Relaxed crystal structures

Rb2AgPS4 (Ibam), relaxed in r2SCAN+rVV10:
{"group": "Ibam", "cell": {"a": 6.415, "b": 11.289, "c": 12.092}, "sites": [["P", "4a", 0, 0, 0.25], ["Ag", "4b", 0.5, 0, 0.25], ["Rb", "8j", 0.7403, 0.1394, 0], ["S", "16k", 0.1903, 0.1058, 0.1556]]}

Rb2AgPS4 (Fddd), relaxed in r2SCAN+rVV10:
{"group": "Fddd", "origin": 1, "cell": {"a": 6.366, "b": 12.567, "c": 22.53}, "sites": [["Ag", "8a", 0, 0, 0], ["P", "8b", 0, 0, 0.5], ["Rb", "16g", 0, 0, 0.6816], ["S", "32h", 0.3108, 0.0931, 0.053]]}

TlAg2PS4 (I-42m), relaxed in r2SCAN+rVV10:
{"group": "I-42m", "cell": {"a": 6.649, "c": 8.022}, "sites": [["Tl", "2a", 0, 0, 0], ["Ag", "4d", 0, 0.5, 0.25], ["P", "2b", 0, 0, 0.5], ["S", "8i", 0.182, 0.182, 0.3584]]}
